Relaxed structures from a DFT study of atomic Ir adsorbed on Ir(111) precovered with 5.8 CO per nm²

They can include metastable forms and reference structures, such as a clean host or a free molecule. Learned potentials proposed many of the starting structures, and made any amorphous part.

A slab (C6Ir97O6), relaxed in rev-vdW-DF2 with the first 64 atoms held:
109
Lattice="10.9144 0 0 -5.4572 9.4522 0 0 0 27.5" pbc="T T F"
Ir 1.364 0.788 6
Ir 4.093 0.788 6
Ir 6.822 0.788 6
Ir 9.55 0.788 6
Ir 0 3.151 6
Ir 2.729 3.151 6
Ir 5.457 3.151 6
Ir 8.186 3.151 6
Ir -1.364 5.514 6
Ir 1.364 5.514 6
Ir 4.093 5.514 6
Ir 6.822 5.514 6
Ir -2.729 7.877 6
Ir 0 7.877 6
Ir 2.729 7.877 6
Ir 5.457 7.877 6
Ir 0 0 8.228
Ir 2.729 0 8.228
Ir 5.457 0 8.228
Ir 8.186 0 8.228
Ir -1.364 2.363 8.228
Ir 1.364 2.363 8.228
Ir 4.093 2.363 8.228
Ir 6.822 2.363 8.228
Ir -2.729 4.726 8.228
Ir 0 4.726 8.228
Ir 2.729 4.726 8.228
Ir 5.457 4.726 8.228
Ir -4.093 7.089 8.228
Ir -1.364 7.089 8.228
Ir 1.364 7.089 8.228
Ir 4.093 7.089 8.228
Ir 0 1.575 10.456
Ir 2.729 1.575 10.456
Ir 5.457 1.575 10.456
Ir 8.186 1.575 10.456
Ir -1.364 3.938 10.456
Ir 1.364 3.938 10.456
Ir 4.093 3.938 10.456
Ir 6.822 3.938 10.456
Ir -2.729 6.301 10.456
Ir 0 6.301 10.456
Ir 2.729 6.301 10.456
Ir 5.457 6.301 10.456
Ir -4.093 8.665 10.456
Ir -1.364 8.665 10.456
Ir 1.364 8.665 10.456
Ir 4.093 8.665 10.456
Ir 1.364 0.788 12.684
Ir 4.093 0.788 12.684
Ir 6.822 0.788 12.684
Ir 9.55 0.788 12.684
Ir 0 3.151 12.684
Ir 2.729 3.151 12.684
Ir 5.457 3.151 12.684
Ir 8.186 3.151 12.684
Ir -1.364 5.514 12.684
Ir 1.364 5.514 12.684
Ir 4.093 5.514 12.684
Ir 6.822 5.514 12.684
Ir -2.729 7.877 12.684
Ir 0 7.877 12.684
Ir 2.729 7.877 12.684
Ir 5.457 7.877 12.684
Ir 2.734 0.006 14.894
Ir 5.469 0.002 14.895
Ir 10.903 0.003 14.889
Ir 1.382 2.366 14.917
Ir 4.098 2.36 14.922
Ir 6.826 2.352 14.895
Ir 9.544 2.361 14.925
Ir -2.716 4.73 14.907
Ir 0.007 4.722 14.871
Ir 2.735 4.71 14.917
Ir 5.455 4.718 14.894
Ir -4.082 7.083 14.888
Ir -1.361 7.076 14.907
Ir 1.363 7.096 14.925
Ir 4.084 7.098 14.889
Ir 2.73 9.451 14.96
Ir 6.833 3.939 17.044
Ir 5.465 6.295 17.04
Ir -4.083 8.661 17.04
Ir -1.359 8.655 17.044
Ir 0.016 1.561 17.052
Ir 5.468 1.569 17.063
Ir -1.374 3.933 17.11
Ir 1.405 3.915 17.097
Ir -0.001 6.312 17.11
Ir 2.749 6.295 17.052
Ir 2.735 1.536 17.294
Ir 8.19 1.602 17.295
Ir 4.13 3.953 17.294
Ir -2.752 6.315 17.308
Ir 1.343 8.648 17.295
Ir 4.146 8.634 17.311
Ir 0.076 4.681 19.021
C 2.663 1.368 19.129
C 8.193 1.827 19.127
C 4.241 4.098 19.129
C -2.816 6.352 19.147
C 1.149 8.532 19.127
C 4.357 8.512 19.139
O 2.608 1.266 20.28
O 8.21 1.971 20.275
O 4.303 4.197 20.28
O -2.85 6.372 20.305
O 1.033 8.444 20.275
O 4.489 8.436 20.286

A slab (C6Ir97O6), relaxed in rev-vdW-DF2 with the first 64 atoms held:
109
Lattice="10.9144 0 0 -5.4572 9.4522 0 0 0 27.5" pbc="T T F"
Ir 1.364 0.788 6
Ir 4.093 0.788 6
Ir 6.822 0.788 6
Ir 9.55 0.788 6
Ir 0 3.151 6
Ir 2.729 3.151 6
Ir 5.457 3.151 6
Ir 8.186 3.151 6
Ir -1.364 5.514 6
Ir 1.364 5.514 6
Ir 4.093 5.514 6
Ir 6.822 5.514 6
Ir -2.729 7.877 6
Ir 0 7.877 6
Ir 2.729 7.877 6
Ir 5.457 7.877 6
Ir 0 0 8.228
Ir 2.729 0 8.228
Ir 5.457 0 8.228
Ir 8.186 0 8.228
Ir -1.364 2.363 8.228
Ir 1.364 2.363 8.228
Ir 4.093 2.363 8.228
Ir 6.822 2.363 8.228
Ir -2.729 4.726 8.228
Ir 0 4.726 8.228
Ir 2.729 4.726 8.228
Ir 5.457 4.726 8.228
Ir -4.093 7.089 8.228
Ir -1.364 7.089 8.228
Ir 1.364 7.089 8.228
Ir 4.093 7.089 8.228
Ir 0 1.575 10.456
Ir 2.729 1.575 10.456
Ir 5.457 1.575 10.456
Ir 8.186 1.575 10.456
Ir -1.364 3.938 10.456
Ir 1.364 3.938 10.456
Ir 4.093 3.938 10.456
Ir 6.822 3.938 10.456
Ir -2.729 6.301 10.456
Ir 0 6.301 10.456
Ir 2.729 6.301 10.456
Ir 5.457 6.301 10.456
Ir -4.093 8.665 10.456
Ir -1.364 8.665 10.456
Ir 1.364 8.665 10.456
Ir 4.093 8.665 10.456
Ir 1.364 0.788 12.684
Ir 4.093 0.788 12.684
Ir 6.822 0.788 12.684
Ir 9.55 0.788 12.684
Ir 0 3.151 12.684
Ir 2.729 3.151 12.684
Ir 5.457 3.151 12.684
Ir 8.186 3.151 12.684
Ir -1.364 5.514 12.684
Ir 1.364 5.514 12.684
Ir 4.093 5.514 12.684
Ir 6.822 5.514 12.684
Ir -2.729 7.877 12.684
Ir 0 7.877 12.684
Ir 2.729 7.877 12.684
Ir 5.457 7.877 12.684
Ir -1.356 2.374 14.893
Ir 1.373 2.376 14.906
Ir 4.107 2.355 14.904
Ir 6.821 2.354 14.893
Ir -2.721 4.722 14.887
Ir 0.007 4.708 14.921
Ir 2.735 4.726 14.902
Ir 5.463 4.748 14.911
Ir -4.091 7.089 14.878
Ir -1.356 7.083 14.9
Ir 1.375 7.088 14.897
Ir 4.115 7.095 14.927
Ir -0.024 9.449 14.947
Ir 2.733 9.449 14.898
Ir 5.448 9.442 14.905
Ir -2.729 9.451 14.901
Ir 0.02 1.57 17.047
Ir 8.193 1.572 17.042
Ir 6.831 3.929 17.035
Ir -2.655 6.236 17.035
Ir 2.756 1.575 17.065
Ir 4.126 3.959 17.056
Ir 0.051 6.307 17.06
Ir 2.746 6.301 17.071
Ir 1.368 8.637 17.074
Ir -4.108 8.754 17.065
Ir 5.474 1.581 17.304
Ir -1.366 3.907 17.292
Ir 1.421 3.933 17.307
Ir 5.51 6.279 17.331
Ir -1.367 8.632 17.316
Ir 4.074 8.686 17.301
C 5.573 1.736 19.145
C -1.531 3.872 19.13
C 1.603 3.934 19.144
Ir -3.4 7.459 19.063
C 3.993 8.8 19.14
C 5.864 6.265 19.339
C -1.544 8.297 19.33
O 5.646 1.849 20.291
O -1.647 3.864 20.28
O 1.721 3.931 20.294
O 5.415 5.757 20.309
O -0.876 8.405 20.3
O 3.95 8.878 20.293

A slab (C6Ir97O6), relaxed in rev-vdW-DF2 with the first 64 atoms held:
109
Lattice="10.9144 0 0 -5.4572 9.4522 0 0 0 27.5" pbc="T T F"
Ir 1.364 0.788 6
Ir 4.093 0.788 6
Ir 6.822 0.788 6
Ir 9.55 0.788 6
Ir 0 3.151 6
Ir 2.729 3.151 6
Ir 5.457 3.151 6
Ir 8.186 3.151 6
Ir -1.364 5.514 6
Ir 1.364 5.514 6
Ir 4.093 5.514 6
Ir 6.822 5.514 6
Ir -2.729 7.877 6
Ir 0 7.877 6
Ir 2.729 7.877 6
Ir 5.457 7.877 6
Ir 0 0 8.228
Ir 2.729 0 8.228
Ir 5.457 0 8.228
Ir 8.186 0 8.228
Ir -1.364 2.363 8.228
Ir 1.364 2.363 8.228
Ir 4.093 2.363 8.228
Ir 6.822 2.363 8.228
Ir -2.729 4.726 8.228
Ir 0 4.726 8.228
Ir 2.729 4.726 8.228
Ir 5.457 4.726 8.228
Ir -4.093 7.089 8.228
Ir -1.364 7.089 8.228
Ir 1.364 7.089 8.228
Ir 4.093 7.089 8.228
Ir 0 1.575 10.456
Ir 2.729 1.575 10.456
Ir 5.457 1.575 10.456
Ir 8.186 1.575 10.456
Ir -1.364 3.938 10.456
Ir 1.364 3.938 10.456
Ir 4.093 3.938 10.456
Ir 6.822 3.938 10.456
Ir -2.729 6.301 10.456
Ir 0 6.301 10.456
Ir 2.729 6.301 10.456
Ir 5.457 6.301 10.456
Ir -4.093 8.665 10.456
Ir -1.364 8.665 10.456
Ir 1.364 8.665 10.456
Ir 4.093 8.665 10.456
Ir 1.364 0.788 12.684
Ir 4.093 0.788 12.684
Ir 6.822 0.788 12.684
Ir 9.55 0.788 12.684
Ir 0 3.151 12.684
Ir 2.729 3.151 12.684
Ir 5.457 3.151 12.684
Ir 8.186 3.151 12.684
Ir -1.364 5.514 12.684
Ir 1.364 5.514 12.684
Ir 4.093 5.514 12.684
Ir 6.822 5.514 12.684
Ir -2.729 7.877 12.684
Ir 0 7.877 12.684
Ir 2.729 7.877 12.684
Ir 5.457 7.877 12.684
Ir 5.455 0.012 14.927
Ir 8.185 0.004 14.898
Ir 1.37 2.369 14.892
Ir 4.102 2.37 14.896
Ir 6.823 2.35 14.917
Ir 9.547 2.362 14.882
Ir -2.731 4.735 14.903
Ir 0.025 4.731 14.912
Ir 2.733 4.736 14.929
Ir 5.453 4.731 14.899
Ir -4.089 7.093 14.942
Ir -1.362 7.09 14.87
Ir 1.366 7.082 14.912
Ir 4.103 7.082 14.918
Ir -2.725 9.44 14.903
Ir 5.466 9.434 14.891
Ir -0.001 1.575 17.036
Ir 2.742 1.572 17.041
Ir -1.369 3.923 17.045
Ir 4.11 3.923 17.06
Ir 6.846 3.942 17.056
Ir -2.718 6.257 17.126
Ir 0.021 6.28 17.088
Ir -1.36 8.692 17.108
Ir 1.377 8.673 17.055
Ir 4.092 8.68 17.055
Ir 5.446 1.583 17.305
Ir 8.224 1.574 17.316
Ir 1.366 3.898 17.291
Ir 2.726 6.324 17.285
Ir 5.475 6.271 17.284
Ir -4.105 8.705 17.291
Ir -1.296 7.08 19.023
C 5.286 1.609 19.142
C 8.415 1.569 19.148
C 1.305 3.704 19.125
C 5.613 6.076 19.114
C 2.605 6.539 19.113
C -4.08 8.925 19.123
O 5.179 1.612 20.294
O 8.545 1.569 20.297
O 1.26 3.581 20.275
O 5.724 5.95 20.259
O 2.506 6.685 20.257
O -4.055 9.071 20.272

A slab (C6Ir97O6), relaxed in rev-vdW-DF2 with the first 64 atoms held:
109
Lattice="10.9144 0 0 -5.4572 9.4522 0 0 0 27.5" pbc="T T F"
Ir 1.364 0.788 6
Ir 4.093 0.788 6
Ir 6.822 0.788 6
Ir 9.55 0.788 6
Ir 0 3.151 6
Ir 2.729 3.151 6
Ir 5.457 3.151 6
Ir 8.186 3.151 6
Ir -1.364 5.514 6
Ir 1.364 5.514 6
Ir 4.093 5.514 6
Ir 6.822 5.514 6
Ir -2.729 7.877 6
Ir 0 7.877 6
Ir 2.729 7.877 6
Ir 5.457 7.877 6
Ir 0 0 8.228
Ir 2.729 0 8.228
Ir 5.457 0 8.228
Ir 8.186 0 8.228
Ir -1.364 2.363 8.228
Ir 1.364 2.363 8.228
Ir 4.093 2.363 8.228
Ir 6.822 2.363 8.228
Ir -2.729 4.726 8.228
Ir 0 4.726 8.228
Ir 2.729 4.726 8.228
Ir 5.457 4.726 8.228
Ir -4.093 7.089 8.228
Ir -1.364 7.089 8.228
Ir 1.364 7.089 8.228
Ir 4.093 7.089 8.228
Ir 0 1.575 10.456
Ir 2.729 1.575 10.456
Ir 5.457 1.575 10.456
Ir 8.186 1.575 10.456
Ir -1.364 3.938 10.456
Ir 1.364 3.938 10.456
Ir 4.093 3.938 10.456
Ir 6.822 3.938 10.456
Ir -2.729 6.301 10.456
Ir 0 6.301 10.456
Ir 2.729 6.301 10.456
Ir 5.457 6.301 10.456
Ir -4.093 8.665 10.456
Ir -1.364 8.665 10.456
Ir 1.364 8.665 10.456
Ir 4.093 8.665 10.456
Ir 1.364 0.788 12.684
Ir 4.093 0.788 12.684
Ir 6.822 0.788 12.684
Ir 9.55 0.788 12.684
Ir 0 3.151 12.684
Ir 2.729 3.151 12.684
Ir 5.457 3.151 12.684
Ir 8.186 3.151 12.684
Ir -1.364 5.514 12.684
Ir 1.364 5.514 12.684
Ir 4.093 5.514 12.684
Ir 6.822 5.514 12.684
Ir -2.729 7.877 12.684
Ir 0 7.877 12.684
Ir 2.729 7.877 12.684
Ir 5.457 7.877 12.684
Ir 5.447 0.009 14.927
Ir 8.184 0.002 14.899
Ir -1.361 2.376 14.905
Ir 1.369 2.36 14.903
Ir 4.095 2.36 14.88
Ir 6.806 2.35 14.908
Ir -2.716 4.726 14.894
Ir 0.015 4.7 14.945
Ir 2.735 4.729 14.899
Ir 5.465 4.731 14.893
Ir -1.36 7.09 14.898
Ir 1.364 7.091 14.897
Ir 4.105 7.101 14.925
Ir 6.813 7.082 14.892
Ir -2.711 9.447 14.905
Ir 5.445 9.446 14.906
Ir 6.839 3.932 17.035
Ir 4.123 4.014 17.03
Ir -2.721 6.298 17.048
Ir -4.086 8.668 17.044
Ir 2.66 1.504 17.071
Ir -0.014 1.576 17.06
Ir 8.166 1.58 17.056
Ir 0.03 6.297 17.067
Ir 2.697 6.325 17.064
Ir 1.367 8.666 17.075
Ir 5.459 1.609 17.314
Ir -1.369 3.939 17.315
Ir 1.41 3.933 17.338
Ir 5.491 6.294 17.288
Ir -1.359 8.623 17.289
Ir 4.079 8.693 17.31
Ir 3.446 2.759 19.065
C 5.596 6.157 19.126
C -1.411 8.473 19.128
C 3.992 8.848 19.147
C -1.548 3.929 19.155
C 5.294 1.906 19.333
C 1.789 3.937 19.349
O 5.962 1.748 20.296
O -1.678 3.923 20.302
O 1.36 4.45 20.325
O 5.655 6.05 20.276
O -1.453 8.38 20.279
O 3.939 8.947 20.297

A slab (C6Ir97O6), relaxed in rev-vdW-DF2 with the first 64 atoms held:
109
Lattice="10.9144 0 0 -5.4572 9.4522 0 0 0 27.5" pbc="T T F"
Ir 1.364 0.788 6
Ir 4.093 0.788 6
Ir 6.822 0.788 6
Ir 9.55 0.788 6
Ir 0 3.151 6
Ir 2.729 3.151 6
Ir 5.457 3.151 6
Ir 8.186 3.151 6
Ir -1.364 5.514 6
Ir 1.364 5.514 6
Ir 4.093 5.514 6
Ir 6.822 5.514 6
Ir -2.729 7.877 6
Ir 0 7.877 6
Ir 2.729 7.877 6
Ir 5.457 7.877 6
Ir 0 0 8.228
Ir 2.729 0 8.228
Ir 5.457 0 8.228
Ir 8.186 0 8.228
Ir -1.364 2.363 8.228
Ir 1.364 2.363 8.228
Ir 4.093 2.363 8.228
Ir 6.822 2.363 8.228
Ir -2.729 4.726 8.228
Ir 0 4.726 8.228
Ir 2.729 4.726 8.228
Ir 5.457 4.726 8.228
Ir -4.093 7.089 8.228
Ir -1.364 7.089 8.228
Ir 1.364 7.089 8.228
Ir 4.093 7.089 8.228
Ir 0 1.575 10.456
Ir 2.729 1.575 10.456
Ir 5.457 1.575 10.456
Ir 8.186 1.575 10.456
Ir -1.364 3.938 10.456
Ir 1.364 3.938 10.456
Ir 4.093 3.938 10.456
Ir 6.822 3.938 10.456
Ir -2.729 6.301 10.456
Ir 0 6.301 10.456
Ir 2.729 6.301 10.456
Ir 5.457 6.301 10.456
Ir -4.093 8.665 10.456
Ir -1.364 8.665 10.456
Ir 1.364 8.665 10.456
Ir 4.093 8.665 10.456
Ir 1.364 0.788 12.684
Ir 4.093 0.788 12.684
Ir 6.822 0.788 12.684
Ir 9.55 0.788 12.684
Ir 0 3.151 12.684
Ir 2.729 3.151 12.684
Ir 5.457 3.151 12.684
Ir 8.186 3.151 12.684
Ir -1.364 5.514 12.684
Ir 1.364 5.514 12.684
Ir 4.093 5.514 12.684
Ir 6.822 5.514 12.684
Ir -2.729 7.877 12.684
Ir 0 7.877 12.684
Ir 2.729 7.877 12.684
Ir 5.457 7.877 12.684
Ir 6.819 2.348 14.893
Ir -1.355 2.391 14.925
Ir 1.37 2.367 14.904
Ir 4.107 2.351 14.896
Ir -2.725 4.729 14.883
Ir 0.011 4.719 14.902
Ir 2.73 4.718 14.898
Ir 5.457 4.732 14.894
Ir -1.364 7.092 14.899
Ir 1.351 7.074 14.917
Ir 4.103 7.09 14.918
Ir 6.824 7.075 14.922
Ir -2.717 9.443 14.908
Ir 2.731 9.438 14.891
Ir 5.452 9.435 14.906
Ir -0.008 9.451 14.925
Ir 8.194 1.557 17.041
Ir 4.115 3.928 17.046
Ir 6.827 3.912 17.036
Ir 0.027 1.55 17.058
Ir 2.729 1.56 17.061
Ir -2.726 6.269 17.082
Ir 0.034 6.272 17.107
Ir 2.721 6.292 17.059
Ir 1.386 8.63 17.063
Ir -4.086 8.665 17.056
Ir 5.483 1.584 17.295
Ir -1.371 3.878 17.264
Ir 1.419 3.909 17.301
Ir 5.474 6.265 17.3
Ir -1.367 8.671 17.306
Ir 4.091 8.674 17.297
C 5.543 1.684 19.136
C 1.59 3.894 19.136
C 5.553 6.093 19.134
C -1.392 8.258 19.064
C 4.007 8.812 19.137
Ir -1.405 5.676 19.219
C -1.556 3.737 19.263
O 9.209 2.944 20.135
O -1.389 7.711 20.13
O 5.575 1.734 20.291
O 1.711 3.886 20.287
O 5.624 5.978 20.283
O 3.952 8.891 20.288
